Relaxed structures from a DFT study of an adatom of W on free-standing monolayer WSi2N4

They can include metastable forms and reference structures, such as a clean host or a free molecule. Learned potentials proposed many of the starting structures, and made any amorphous part.

A slab (N144Si72W37, charge -1, net moment 7 μB), relaxed in HSE06:
253
Lattice="17.3367 0 0 -8.6683 15.014 0 0 0 23" pbc="T T F"
N 1.445 0.834 6.709
N 4.334 0.834 6.708
N 7.223 0.834 6.708
N 10.113 0.834 6.708
N 13.003 0.834 6.708
N 15.892 0.834 6.708
N 0 3.336 6.708
N 2.89 3.336 6.708
N 5.779 3.336 6.708
N 8.668 3.337 6.708
N 11.558 3.337 6.708
N 14.447 3.336 6.708
N -1.445 5.839 6.708
N 1.445 5.839 6.708
N 4.334 5.839 6.708
N 7.224 5.839 6.708
N 10.113 5.839 6.707
N 13.002 5.839 6.708
N -2.89 8.341 6.708
N 0 8.341 6.708
N 2.89 8.341 6.708
N 5.779 8.341 6.708
N 8.668 8.341 6.708
N 11.558 8.341 6.708
N -4.334 10.844 6.708
N -1.445 10.844 6.708
N 1.445 10.843 6.708
N 4.334 10.844 6.708
N 7.224 10.844 6.708
N 10.113 10.844 6.708
N -5.779 13.346 6.708
N -2.89 13.346 6.708
N 0 13.346 6.708
N 2.89 13.346 6.708
N 5.779 13.346 6.708
N 8.668 13.346 6.708
Si 0 1.668 7.21
Si 2.89 1.668 7.21
Si 5.779 1.668 7.21
Si 8.668 1.668 7.209
Si 11.558 1.668 7.209
Si 14.447 1.668 7.21
Si -1.445 4.171 7.21
Si 1.445 4.171 7.21
Si 4.334 4.171 7.21
Si 7.224 4.171 7.209
Si 10.113 4.171 7.209
Si 13.002 4.171 7.209
Si -2.89 6.673 7.209
Si 0 6.673 7.209
Si 2.89 6.673 7.209
Si 5.779 6.673 7.209
Si 8.668 6.673 7.209
Si 11.558 6.673 7.209
Si -4.334 9.175 7.209
Si -1.445 9.175 7.209
Si 1.445 9.175 7.209
Si 4.334 9.175 7.209
Si 7.224 9.175 7.209
Si 10.113 9.175 7.209
Si -5.779 11.678 7.21
Si -2.889 11.678 7.209
Si 0 11.678 7.209
Si 2.889 11.678 7.209
Si 5.779 11.678 7.209
Si 8.668 11.678 7.21
Si -7.224 14.18 7.21
Si -4.334 14.18 7.209
Si -1.445 14.18 7.209
Si 1.445 14.18 7.209
Si 4.334 14.18 7.209
Si 7.224 14.18 7.21
N 0.001 1.67 8.94
N 2.888 1.668 8.94
N 5.779 1.667 8.94
N 8.669 1.67 8.939
N 11.556 1.668 8.939
N 14.449 1.667 8.94
N -1.447 4.17 8.94
N 1.446 4.169 8.939
N 4.335 4.172 8.94
N 7.222 4.17 8.939
N 10.114 4.169 8.939
N 13.003 4.172 8.939
N -2.889 6.671 8.939
N 0.001 6.674 8.939
N 2.888 6.673 8.939
N 5.78 6.671 8.939
N 8.669 6.675 8.939
N 11.556 6.673 8.939
N -4.334 9.177 8.939
N -1.447 9.175 8.939
N 1.446 9.174 8.939
N 4.335 9.177 8.939
N 7.222 9.175 8.939
N 10.114 9.174 8.939
N -5.781 11.678 8.94
N -2.889 11.676 8.939
N 0.001 11.679 8.939
N 2.888 11.678 8.939
N 5.78 11.676 8.939
N 8.67 11.68 8.94
N -7.223 14.178 8.94
N -4.334 14.182 8.939
N -1.447 14.18 8.939
N 1.446 14.179 8.939
N 4.335 14.182 8.939
N 7.222 14.18 8.939
W 0 0 10.179
W 2.89 0 10.179
W 5.779 0 10.179
W 8.668 0 10.179
W 11.558 0 10.179
W 14.447 0 10.179
W -1.445 2.502 10.181
W 1.445 2.503 10.18
W 4.334 2.502 10.181
W 7.224 2.503 10.179
W 10.113 2.503 10.179
W 13.002 2.503 10.179
W -2.89 5.005 10.179
W 0 5.005 10.179
W 2.89 5.005 10.179
W 5.779 5.005 10.179
W 8.668 5.005 10.179
W 11.558 5.005 10.179
W -4.334 7.507 10.179
W -1.445 7.507 10.179
W 1.445 7.507 10.179
W 4.334 7.507 10.179
W 7.224 7.507 10.179
W 10.113 7.507 10.179
W -5.779 10.009 10.179
W -2.889 10.009 10.179
W 0 10.009 10.179
W 2.889 10.009 10.179
W 5.779 10.009 10.179
W 8.668 10.009 10.179
W -7.224 12.512 10.181
W -4.334 12.512 10.179
W -1.445 12.512 10.179
W 1.445 12.512 10.179
W 4.334 12.512 10.179
W 7.224 12.511 10.179
N 0.005 1.668 11.422
N 2.884 1.666 11.422
N 5.78 1.667 11.42
N 8.669 1.67 11.419
N 11.556 1.668 11.419
N 14.448 1.667 11.42
N -1.446 4.171 11.42
N 1.446 4.169 11.419
N 4.335 4.173 11.42
N 7.222 4.171 11.419
N 10.114 4.169 11.419
N 13.003 4.172 11.419
N -2.889 6.672 11.419
N 0.001 6.675 11.419
N 2.888 6.673 11.419
N 5.78 6.672 11.419
N 8.669 6.675 11.419
N 11.556 6.673 11.419
N -4.333 9.177 11.419
N -1.446 9.175 11.419
N 1.446 9.174 11.419
N 4.335 9.177 11.419
N 7.222 9.175 11.419
N 10.114 9.174 11.419
N -5.78 11.677 11.42
N -2.888 11.676 11.419
N 0.001 11.679 11.419
N 2.888 11.678 11.419
N 5.78 11.676 11.419
N 8.669 11.679 11.42
N -7.223 14.183 11.422
N -4.333 14.181 11.419
N -1.446 14.18 11.419
N 1.446 14.179 11.419
N 4.335 14.182 11.419
N 7.222 14.18 11.419
Si -0.011 1.675 13.148
Si 2.9 1.675 13.148
Si 5.783 1.669 13.15
Si 8.669 1.668 13.149
Si 11.557 1.668 13.149
Si -1.447 4.173 13.15
Si 1.445 4.174 13.148
Si 4.337 4.173 13.15
Si 7.225 4.171 13.15
Si 10.113 4.171 13.149
Si 13.002 4.171 13.15
Si -2.89 6.674 13.15
Si 0 6.674 13.15
Si 2.89 6.674 13.15
Si 5.779 6.674 13.149
Si 8.668 6.673 13.149
Si 11.558 6.673 13.149
Si -4.334 9.175 13.149
Si -1.445 9.175 13.149
Si 1.445 9.176 13.149
Si 4.334 9.175 13.149
Si 7.223 9.175 13.149
Si 10.113 9.174 13.15
Si -5.778 11.674 13.15
Si -2.889 11.677 13.149
Si 0 11.677 13.149
Si 2.889 11.678 13.149
Si 5.778 11.677 13.15
Si 8.667 11.674 13.15
Si -7.224 14.167 13.148
Si -4.332 14.179 13.148
Si -1.444 14.18 13.15
Si 1.445 14.18 13.149
Si 4.333 14.18 13.15
Si 7.221 14.179 13.148
Si 14.444 1.669 13.15
N 4.336 0.834 13.649
N 10.113 0.834 13.65
N 15.89 0.834 13.649
N 0 3.339 13.649
N 2.89 3.339 13.649
N 5.779 3.337 13.65
N 8.669 3.337 13.65
N 11.558 3.337 13.65
N 14.447 3.337 13.65
N 1.445 5.84 13.65
N 7.224 5.839 13.65
N 10.113 5.839 13.65
N 13.002 5.839 13.65
N -2.889 8.341 13.65
N 0 8.342 13.65
N 2.889 8.342 13.65
N 5.779 8.341 13.65
N 8.668 8.341 13.65
N 11.558 8.341 13.65
N -1.444 10.843 13.65
N 1.445 10.843 13.65
N 4.334 10.843 13.65
N 10.113 10.843 13.65
N -5.777 13.344 13.649
N -2.889 13.345 13.649
N 0 13.346 13.65
N 2.889 13.346 13.65
N 5.778 13.345 13.65
N 8.667 13.344 13.649
N 1.445 0.834 13.672
N 7.225 0.834 13.65
N 13.001 0.834 13.65
N -1.445 5.84 13.65
N 4.335 5.84 13.65
N -4.333 10.843 13.65
N 7.223 10.843 13.65
W 1.444 0.839 16.293

A slab (N144Si72W37, charge -2, net moment 6 μB), relaxed in HSE06:
253
Lattice="17.3367 0 0 -8.6683 15.014 0 0 0 23" pbc="T T F"
N 1.445 0.834 6.338
N 4.334 0.834 6.34
N 7.223 0.834 6.339
N 10.113 0.834 6.34
N 13.002 0.834 6.338
N 15.892 0.841 6.316
N 0 3.338 6.336
N 2.889 3.336 6.34
N 5.779 3.336 6.339
N 8.668 3.336 6.339
N 11.558 3.336 6.34
N 14.447 3.338 6.336
N -1.445 5.84 6.338
N 1.445 5.839 6.339
N 4.334 5.839 6.339
N 7.224 5.839 6.339
N 10.113 5.839 6.339
N 13.002 5.839 6.339
N -2.89 8.341 6.338
N 0 8.341 6.338
N 2.889 8.341 6.339
N 5.779 8.341 6.34
N 8.668 8.341 6.34
N 11.558 8.341 6.339
N -4.334 10.843 6.338
N -1.445 10.843 6.338
N 1.444 10.843 6.338
N 4.333 10.842 6.336
N 7.223 10.843 6.338
N 10.114 10.842 6.336
N -5.777 13.345 6.336
N -2.889 13.346 6.339
N 0 13.346 6.339
N 2.888 13.345 6.336
N 5.773 13.342 6.316
N 8.674 13.342 6.316
Si -0.003 1.667 6.849
Si 2.886 1.667 6.85
Si 5.777 1.667 6.847
Si 8.67 1.667 6.847
Si 11.561 1.667 6.85
Si 14.45 1.667 6.849
Si -1.445 4.169 6.847
Si 1.443 4.169 6.848
Si 4.333 4.17 6.847
Si 7.224 4.171 6.846
Si 10.114 4.17 6.847
Si 13.004 4.169 6.848
Si -2.889 6.672 6.846
Si 0 6.672 6.846
Si 2.889 6.673 6.846
Si 5.779 6.674 6.847
Si 8.668 6.674 6.847
Si 11.558 6.673 6.846
Si -4.335 9.176 6.846
Si -1.445 9.175 6.845
Si 1.445 9.176 6.846
Si 4.335 9.178 6.848
Si 7.224 9.179 6.85
Si 10.112 9.178 6.848
Si -5.781 11.678 6.847
Si -2.89 11.678 6.846
Si 0.001 11.678 6.846
Si 2.891 11.678 6.847
Si 5.779 11.681 6.849
Si 8.668 11.681 6.849
Si -7.226 14.179 6.849
Si -4.337 14.179 6.848
Si -1.445 14.179 6.846
Si 1.447 14.179 6.848
Si 4.337 14.179 6.849
Si 7.223 14.18 6.812
N 7.223 14.18 8.524
N -0.003 1.67 8.571
N 2.889 1.668 8.575
N 5.778 1.668 8.574
N 8.669 1.668 8.574
N 11.558 1.668 8.575
N 14.45 1.67 8.571
N -1.445 4.171 8.573
N 1.444 4.169 8.574
N 4.334 4.17 8.574
N 7.224 4.171 8.574
N 10.113 4.17 8.574
N 13.003 4.169 8.574
N -2.889 6.673 8.573
N 0 6.673 8.573
N 2.889 6.673 8.573
N 5.779 6.673 8.574
N 8.668 6.673 8.574
N 11.558 6.673 8.573
N -4.334 9.175 8.573
N -1.445 9.175 8.573
N 1.444 9.175 8.573
N 4.335 9.177 8.574
N 7.223 9.176 8.575
N 10.112 9.177 8.574
N -5.778 11.677 8.573
N -2.889 11.677 8.573
N 0 11.677 8.573
N 2.889 11.677 8.573
N 5.776 11.68 8.571
N 8.671 11.68 8.571
N -7.224 14.176 8.571
N -4.336 14.18 8.574
N -1.445 14.18 8.573
N 1.446 14.18 8.574
N 4.335 14.176 8.571
W 2.883 -0.001 9.82
W 5.777 -0.001 9.816
W 8.67 -0.001 9.817
W 11.564 -0.001 9.82
W 1.441 2.497 9.82
W 4.332 2.501 9.818
W 7.224 2.502 9.817
W 10.115 2.501 9.818
W 13.006 2.497 9.82
W 15.892 2.498 9.819
W -2.889 5.003 9.817
W -0.001 5.003 9.817
W 2.888 5.003 9.816
W 5.778 5.005 9.817
W 8.669 5.005 9.817
W 11.559 5.003 9.817
W -4.334 7.507 9.817
W -1.445 7.507 9.817
W 1.445 7.507 9.817
W 4.334 7.509 9.816
W 7.224 7.51 9.818
W 10.113 7.509 9.817
W -5.78 10.011 9.817
W -2.89 10.01 9.817
W 0 10.01 9.817
W 2.891 10.011 9.817
W 5.781 10.016 9.82
W 8.666 10.016 9.82
W -4.336 12.512 9.817
W -1.445 12.512 9.817
W 1.447 12.512 9.817
W 4.338 12.514 9.819
W 7.224 12.544 9.809
W 10.109 12.514 9.819
W 5.806 14.998 9.809
W 8.641 14.998 9.809
N 7.223 14.18 10.973
N -0.012 1.655 11.066
N 2.887 1.667 11.06
N 5.779 1.668 11.059
N 8.668 1.668 11.059
N 11.56 1.667 11.06
N 14.459 1.656 11.066
N -1.445 4.172 11.058
N 1.445 4.171 11.058
N 4.334 4.171 11.058
N 7.224 4.171 11.059
N 10.113 4.171 11.059
N 13.002 4.171 11.058
N -2.89 6.673 11.058
N 0 6.673 11.058
N 2.889 6.673 11.058
N 5.779 6.673 11.058
N 8.669 6.673 11.058
N 11.558 6.673 11.058
N -4.334 9.175 11.058
N -1.445 9.175 11.058
N 1.444 9.175 11.058
N 4.334 9.175 11.058
N 7.223 9.178 11.06
N 10.113 9.174 11.058
N -5.778 11.677 11.058
N -2.889 11.677 11.058
N 0 11.677 11.058
N 2.888 11.677 11.057
N 5.784 11.694 11.066
N 8.663 11.694 11.066
N -7.241 14.176 11.066
N -4.334 14.18 11.058
N -1.445 14.18 11.058
N 1.444 14.18 11.058
N 4.351 14.176 11.066
Si -0.033 1.629 12.805
Si 14.48 1.629 12.805
Si 2.874 1.659 12.795
Si 5.774 1.666 12.792
Si 8.673 1.666 12.792
Si 11.573 1.659 12.795
Si -1.445 4.156 12.795
Si 1.436 4.161 12.791
Si 4.329 4.168 12.792
Si 7.224 4.171 12.792
Si 10.118 4.168 12.792
Si 13.011 4.161 12.791
Si -2.889 6.669 12.792
Si -0.001 6.669 12.792
Si 2.888 6.673 12.791
Si 5.779 6.678 12.792
Si 8.668 6.678 12.792
Si 11.559 6.673 12.792
Si -4.337 9.178 12.792
Si -1.445 9.175 12.792
Si 1.448 9.178 12.792
Si 4.338 9.188 12.791
Si 7.224 9.194 12.795
Si 10.109 9.188 12.791
Si -5.791 11.685 12.795
Si -2.893 11.679 12.792
Si 0.004 11.679 12.792
Si 2.902 11.685 12.795
Si 5.796 11.726 12.805
Si 8.651 11.726 12.805
Si -7.275 14.171 12.805
Si -4.347 14.178 12.791
Si -1.445 14.179 12.792
Si 1.457 14.178 12.791
Si 4.385 14.171 12.805
N 1.438 0.83 13.294
N 4.331 0.834 13.287
N 7.223 0.835 13.288
N 10.116 0.834 13.287
N 13.009 0.83 13.294
N 0.001 3.33 13.28
N 2.888 3.334 13.287
N 5.778 3.336 13.288
N 8.669 3.336 13.288
N 11.559 3.334 13.287
N 14.446 3.33 13.28
N -1.445 5.836 13.288
N 1.445 5.837 13.287
N 4.334 5.839 13.288
N 7.224 5.839 13.288
N 10.113 5.839 13.288
N 13.002 5.837 13.287
N -2.89 8.341 13.288
N 0.001 8.341 13.288
N 2.891 8.342 13.287
N 5.78 8.344 13.287
N 8.667 8.344 13.287
N 11.556 8.342 13.287
N -4.337 10.845 13.288
N -1.445 10.844 13.288
N 1.447 10.845 13.288
N 4.34 10.846 13.28
N 10.107 10.846 13.28
N 7.224 10.851 13.294
N -5.784 13.35 13.28
N -2.891 13.347 13.287
N 0.001 13.347 13.287
N 2.895 13.35 13.28
N 15.892 0.851 13.391
N 5.764 13.337 13.391
N 8.683 13.337 13.391
Si 7.224 14.18 14.117
W 7.224 14.18 16.684

A slab (N144Si72W37, charge -2, net moment 4 μB), relaxed in HSE06:
253
Lattice="17.3367 0 0 -8.6683 15.014 0 0 0 23" pbc="T T F"
N 1.445 0.834 6.377
N 4.334 0.834 6.379
N 7.224 0.834 6.379
N 10.113 0.834 6.379
N 13.002 0.834 6.377
N 15.892 0.841 6.356
N 0 3.338 6.376
N 2.889 3.336 6.379
N 5.779 3.336 6.379
N 8.668 3.336 6.379
N 11.558 3.336 6.379
N 14.447 3.338 6.376
N -1.445 5.839 6.377
N 1.445 5.839 6.378
N 4.334 5.839 6.379
N 7.224 5.839 6.379
N 10.113 5.839 6.379
N 13.002 5.839 6.378
N -2.89 8.341 6.377
N 0 8.341 6.377
N 2.889 8.341 6.378
N 5.779 8.341 6.379
N 8.668 8.341 6.379
N 11.558 8.341 6.378
N -4.334 10.843 6.377
N -1.445 10.843 6.377
N 1.444 10.843 6.377
N 4.333 10.842 6.376
N 7.224 10.843 6.377
N 10.114 10.842 6.376
N -5.777 13.345 6.376
N -2.889 13.346 6.378
N 0 13.346 6.378
N 2.888 13.345 6.376
N 5.773 13.342 6.356
N 8.674 13.342 6.356
Si -0.003 1.667 6.888
Si 2.886 1.666 6.889
Si 5.777 1.667 6.886
Si 8.67 1.667 6.886
Si 11.561 1.666 6.889
Si 14.45 1.667 6.888
Si -1.445 4.169 6.886
Si 1.443 4.169 6.887
Si 4.333 4.17 6.886
Si 7.224 4.171 6.886
Si 10.114 4.17 6.886
Si 13.004 4.169 6.887
Si -2.889 6.672 6.885
Si 0 6.672 6.885
Si 2.889 6.673 6.886
Si 5.779 6.674 6.886
Si 8.668 6.674 6.886
Si 11.558 6.673 6.886
Si -4.335 9.176 6.885
Si -1.445 9.175 6.885
Si 1.445 9.176 6.885
Si 4.335 9.178 6.887
Si 7.224 9.179 6.889
Si 10.112 9.178 6.887
Si -5.781 11.678 6.886
Si -2.89 11.678 6.885
Si 0.001 11.678 6.885
Si 2.891 11.678 6.886
Si 5.779 11.681 6.888
Si 8.668 11.681 6.888
Si -7.226 14.179 6.888
Si -4.337 14.179 6.887
Si -1.445 14.179 6.886
Si 1.447 14.179 6.887
Si 4.337 14.179 6.888
Si 7.224 14.18 6.851
N -0.004 1.669 8.611
N 2.888 1.668 8.615
N 5.778 1.668 8.613
N 8.669 1.668 8.613
N 11.559 1.668 8.615
N 14.451 1.669 8.611
N -1.445 4.171 8.612
N 1.444 4.169 8.613
N 4.334 4.17 8.613
N 7.224 4.171 8.613
N 10.113 4.17 8.613
N 13.003 4.169 8.613
N -2.889 6.673 8.612
N 0 6.673 8.612
N 2.889 6.673 8.612
N 5.779 6.674 8.613
N 8.668 6.674 8.613
N 11.558 6.673 8.612
N -4.334 9.175 8.612
N -1.445 9.175 8.612
N 1.444 9.175 8.612
N 4.335 9.177 8.613
N 7.224 9.176 8.615
N 10.112 9.177 8.613
N -5.779 11.677 8.612
N -2.889 11.677 8.612
N 0 11.677 8.612
N 2.889 11.677 8.612
N 5.776 11.68 8.611
N 8.671 11.68 8.611
N -7.224 14.176 8.611
N -4.336 14.18 8.613
N -1.445 14.18 8.613
N 1.447 14.18 8.613
N 4.335 14.176 8.611
N 7.224 14.18 8.564
W 7.224 12.543 9.849
W 5.806 14.998 9.849
W 8.641 14.998 9.849
W 2.883 -0.001 9.859
W 5.777 -0.001 9.856
W 8.67 -0.001 9.856
W 11.564 -0.001 9.859
W 1.44 2.497 9.859
W 4.331 2.501 9.857
W 7.224 2.502 9.856
W 10.116 2.501 9.857
W 13.007 2.497 9.859
W 15.892 2.498 9.858
W -2.889 5.003 9.856
W -0.001 5.003 9.856
W 2.888 5.004 9.856
W 5.778 5.005 9.856
W 8.669 5.005 9.856
W 11.559 5.003 9.856
W -4.334 7.507 9.856
W -1.445 7.507 9.856
W 1.445 7.507 9.856
W 4.334 7.509 9.856
W 7.224 7.51 9.857
W 10.113 7.509 9.856
W -5.78 10.011 9.856
W -2.89 10.01 9.856
W 0 10.01 9.856
W 2.891 10.011 9.856
W 5.781 10.016 9.859
W 8.666 10.016 9.859
W -4.336 12.512 9.856
W -1.445 12.512 9.856
W 1.447 12.512 9.856
W 4.338 12.514 9.858
W 10.109 12.514 9.858
N 7.224 14.18 11.013
N -0.012 1.655 11.106
N 2.887 1.667 11.1
N 5.779 1.668 11.097
N 8.668 1.668 11.097
N 11.56 1.667 11.1
N 14.459 1.655 11.106
N -1.445 4.172 11.097
N 1.445 4.171 11.097
N 4.334 4.171 11.097
N 7.224 4.171 11.097
N 10.113 4.171 11.097
N 13.002 4.171 11.097
N -2.889 6.673 11.097
N 0 6.673 11.097
N 2.889 6.673 11.097
N 5.778 6.673 11.097
N 8.669 6.673 11.097
N 11.558 6.673 11.097
N -4.334 9.175 11.097
N -1.445 9.175 11.098
N 1.444 9.175 11.097
N 4.334 9.175 11.097
N 7.224 9.178 11.1
N 10.113 9.175 11.097
N -5.778 11.677 11.097
N -2.889 11.677 11.097
N 0 11.677 11.097
N 2.888 11.677 11.097
N 5.784 11.694 11.106
N 8.663 11.694 11.106
N -7.241 14.176 11.106
N -4.334 14.18 11.097
N -1.445 14.18 11.097
N 1.444 14.18 11.097
N 4.351 14.176 11.106
Si -0.031 1.63 12.845
Si 14.479 1.63 12.845
Si 2.874 1.659 12.835
Si 5.774 1.666 12.831
Si 8.673 1.666 12.831
Si 11.573 1.659 12.835
Si -1.445 4.157 12.834
Si 1.436 4.161 12.831
Si 4.329 4.168 12.831
Si 7.224 4.171 12.83
Si 10.118 4.168 12.831
Si 13.011 4.161 12.831
Si -2.889 6.669 12.831
Si -0.001 6.669 12.831
Si 2.888 6.674 12.831
Si 5.779 6.678 12.831
Si 8.668 6.678 12.831
Si 11.559 6.674 12.831
Si -4.337 9.178 12.831
Si -1.445 9.175 12.831
Si 1.448 9.178 12.831
Si 4.338 9.187 12.831
Si 7.224 9.193 12.835
Si 10.109 9.187 12.831
Si -5.791 11.684 12.834
Si -2.893 11.679 12.831
Si 0.004 11.679 12.831
Si 2.901 11.684 12.834
Si 5.796 11.724 12.845
Si 8.651 11.724 12.845
Si -7.272 14.172 12.845
Si -4.347 14.178 12.831
Si -1.445 14.179 12.831
Si 1.457 14.178 12.831
Si 4.383 14.172 12.845
N 1.439 0.831 13.333
N 4.331 0.834 13.326
N 7.224 0.835 13.326
N 10.116 0.834 13.326
N 13.008 0.831 13.333
N 0.001 3.33 13.319
N 2.888 3.334 13.326
N 5.778 3.336 13.327
N 8.669 3.336 13.327
N 11.559 3.334 13.326
N 14.446 3.33 13.319
N -1.445 5.836 13.327
N 1.445 5.837 13.326
N 4.334 5.839 13.326
N 7.224 5.839 13.327
N 10.113 5.839 13.326
N 13.002 5.837 13.326
N -2.89 8.341 13.327
N 0.001 8.341 13.327
N 2.891 8.342 13.326
N 5.78 8.343 13.326
N 8.667 8.343 13.326
N 11.556 8.342 13.326
N -4.336 10.845 13.327
N -1.445 10.844 13.327
N 1.447 10.845 13.327
N 4.34 10.846 13.319
N 10.107 10.846 13.319
N 7.224 10.85 13.333
N -5.784 13.35 13.319
N -2.891 13.347 13.326
N 0.001 13.347 13.326
N 2.895 13.35 13.319
N 15.892 0.852 13.428
N 5.764 13.337 13.428
N 8.683 13.337 13.428
Si 7.223 14.18 14.126
W 7.224 14.18 16.644

A slab (N144Si72W37, charge -1, net moment 5 μB), relaxed in HSE06:
253
Lattice="17.3367 0 0 -8.6683 15.014 0 0 0 23" pbc="T T F"
N 1.445 0.834 6.476
N 4.334 0.834 6.478
N 7.224 0.835 6.479
N 10.113 0.834 6.478
N 13.002 0.834 6.476
N 15.892 0.84 6.456
N 0 3.338 6.474
N 2.89 3.336 6.478
N 5.779 3.337 6.479
N 8.668 3.337 6.479
N 11.557 3.336 6.478
N 14.447 3.338 6.474
N -1.445 5.84 6.476
N 1.445 5.839 6.477
N 4.334 5.839 6.479
N 7.224 5.839 6.479
N 10.113 5.839 6.479
N 13.002 5.839 6.477
N -2.889 8.341 6.477
N 0 8.341 6.477
N 2.889 8.341 6.477
N 5.779 8.341 6.478
N 8.668 8.341 6.478
N 11.558 8.341 6.477
N -4.333 10.843 6.476
N -1.445 10.843 6.477
N 1.444 10.843 6.476
N 4.333 10.842 6.474
N 7.224 10.843 6.476
N 10.114 10.842 6.474
N -5.777 13.345 6.474
N -2.889 13.346 6.477
N 0 13.346 6.477
N 2.888 13.345 6.474
N 5.774 13.343 6.456
N 8.673 13.343 6.456
Si 7.224 14.18 6.944
Si -0.002 1.667 6.978
Si 2.887 1.667 6.979
Si 5.778 1.668 6.979
Si 8.669 1.668 6.979
Si 11.56 1.667 6.979
Si 14.449 1.667 6.978
Si -1.445 4.169 6.976
Si 1.443 4.169 6.978
Si 4.333 4.17 6.979
Si 7.224 4.171 6.979
Si 10.114 4.17 6.979
Si 13.004 4.169 6.978
Si -2.889 6.672 6.976
Si 0 6.672 6.977
Si 2.889 6.673 6.978
Si 5.779 6.674 6.979
Si 8.668 6.674 6.979
Si 11.558 6.673 6.978
Si -4.335 9.176 6.977
Si -1.445 9.175 6.976
Si 1.445 9.176 6.977
Si 4.334 9.177 6.978
Si 7.224 9.178 6.979
Si 10.113 9.177 6.978
Si -5.78 11.678 6.976
Si -2.89 11.678 6.977
Si 0 11.678 6.977
Si 2.89 11.678 6.976
Si 5.779 11.68 6.978
Si 8.668 11.68 6.978
Si -7.226 14.179 6.978
Si -4.336 14.179 6.978
Si -1.445 14.18 6.978
Si 1.446 14.179 6.978
Si 4.336 14.179 6.978
N -0.003 1.67 8.705
N 2.889 1.668 8.709
N 5.778 1.668 8.71
N 8.669 1.668 8.71
N 11.558 1.668 8.709
N 14.45 1.67 8.705
N -1.445 4.172 8.706
N 1.444 4.17 8.708
N 4.334 4.17 8.71
N 7.224 4.171 8.71
N 10.113 4.17 8.71
N 13.003 4.17 8.708
N -2.889 6.673 8.707
N 0 6.673 8.707
N 2.889 6.673 8.708
N 5.779 6.673 8.71
N 8.668 6.673 8.71
N 11.558 6.673 8.708
N -4.334 9.175 8.707
N -1.445 9.175 8.707
N 1.444 9.175 8.707
N 4.335 9.176 8.708
N 7.224 9.175 8.709
N 10.112 9.176 8.708
N -5.778 11.677 8.706
N -2.889 11.677 8.707
N 0 11.677 8.707
N 2.888 11.677 8.706
N 5.776 11.68 8.705
N 8.671 11.68 8.705
N -7.224 14.176 8.705
N -4.335 14.18 8.708
N -1.445 14.18 8.708
N 1.446 14.18 8.708
N 4.334 14.176 8.705
N 7.223 14.18 8.663
W 15.892 2.499 9.949
W -2.889 5.003 9.95
W 0 5.003 9.95
W -1.445 7.507 9.95
W -5.78 10.01 9.95
W -2.89 10.009 9.95
W 0 10.009 9.95
W 2.89 10.01 9.95
W -4.336 12.512 9.95
W 1.446 12.512 9.95
W 4.337 12.513 9.949
W 7.223 12.542 9.942
W 10.11 12.513 9.949
W 5.805 14.999 9.942
W 8.642 14.999 9.942
W 2.884 0 9.952
W 5.777 -0.001 9.951
W 8.67 -0.001 9.951
W 11.563 0 9.952
W 1.442 2.498 9.952
W 4.332 2.501 9.952
W 7.224 2.502 9.952
W 10.115 2.501 9.952
W 13.005 2.498 9.952
W 2.888 5.004 9.951
W 5.779 5.005 9.952
W 8.669 5.005 9.952
W 11.559 5.004 9.951
W -4.334 7.507 9.95
W 1.445 7.507 9.95
W 4.334 7.508 9.951
W 7.224 7.509 9.952
W 10.113 7.508 9.951
W 5.781 10.014 9.952
W 8.666 10.014 9.952
W -1.445 12.512 9.95
N 7.223 14.18 11.119
N -0.011 1.657 11.196
N 2.886 1.667 11.195
N 5.778 1.668 11.194
N 8.669 1.668 11.194
N 11.561 1.667 11.195
N 14.459 1.657 11.196
N -1.445 4.171 11.191
N 1.445 4.171 11.192
N 4.333 4.171 11.194
N 7.224 4.171 11.194
N 10.114 4.171 11.194
N 13.002 4.171 11.192
N -2.889 6.673 11.192
N 0 6.673 11.192
N 2.889 6.673 11.192
N 5.778 6.674 11.194
N 8.669 6.674 11.194
N 11.558 6.673 11.192
N -4.334 9.175 11.192
N -1.445 9.175 11.192
N 1.444 9.175 11.192
N 4.334 9.175 11.192
N 7.224 9.179 11.195
N 10.113 9.175 11.192
N -5.778 11.677 11.191
N -2.89 11.677 11.192
N 0 11.677 11.192
N 2.889 11.677 11.191
N 5.783 11.693 11.196
N 8.664 11.693 11.196
N -7.239 14.176 11.196
N -4.334 14.18 11.192
N -1.445 14.18 11.193
N 1.445 14.18 11.192
N 4.35 14.176 11.196
Si -0.018 1.644 12.923
Si 14.465 1.644 12.923
Si 2.88 1.663 12.926
Si 5.776 1.666 12.925
Si 8.671 1.666 12.925
Si 11.567 1.663 12.926
Si -1.445 4.162 12.924
Si 1.439 4.165 12.922
Si 4.331 4.169 12.925
Si 7.224 4.171 12.926
Si 10.116 4.169 12.925
Si 13.008 4.165 12.922
Si -2.889 6.671 12.924
Si 0 6.67 12.924
Si 2.889 6.673 12.924
Si 5.779 6.676 12.925
Si 8.668 6.676 12.925
Si 11.559 6.673 12.924
Si -4.336 9.177 12.924
Si -1.445 9.175 12.924
Si 1.446 9.177 12.924
Si 4.336 9.183 12.922
Si 7.224 9.186 12.926
Si 10.111 9.183 12.923
Si -5.786 11.682 12.924
Si -2.892 11.678 12.924
Si 0.002 11.678 12.924
Si 2.896 11.682 12.924
Si 5.791 11.705 12.924
Si 8.656 11.705 12.924
Si -7.254 14.177 12.924
Si -4.342 14.178 12.923
Si -1.445 14.179 12.924
Si 1.452 14.178 12.923
Si 4.364 14.176 12.924
N 1.438 0.831 13.429
N 4.332 0.834 13.423
N 7.224 0.834 13.423
N 10.116 0.834 13.423
N 13.009 0.831 13.429
N 0 3.331 13.415
N 2.888 3.335 13.423
N 5.778 3.336 13.424
N 8.669 3.336 13.424
N 11.559 3.334 13.423
N 14.447 3.331 13.415
N -1.445 5.837 13.422
N 1.445 5.837 13.422
N 4.334 5.839 13.423
N 7.224 5.839 13.424
N 10.113 5.839 13.423
N 13.002 5.837 13.422
N -2.89 8.341 13.422
N 0 8.341 13.422
N 2.891 8.342 13.422
N 5.78 8.344 13.423
N 8.667 8.343 13.423
N 11.557 8.342 13.422
N -4.336 10.844 13.422
N -1.445 10.844 13.422
N 1.446 10.844 13.422
N 4.339 10.846 13.415
N 10.108 10.846 13.415
N 7.224 10.851 13.429
N -5.783 13.349 13.415
N -2.891 13.347 13.422
N 0.001 13.347 13.422
N 2.894 13.349 13.415
N 15.892 0.862 13.506
N 5.754 13.332 13.507
N 8.693 13.332 13.507
Si 7.223 14.18 14.034
W 7.223 14.182 16.544
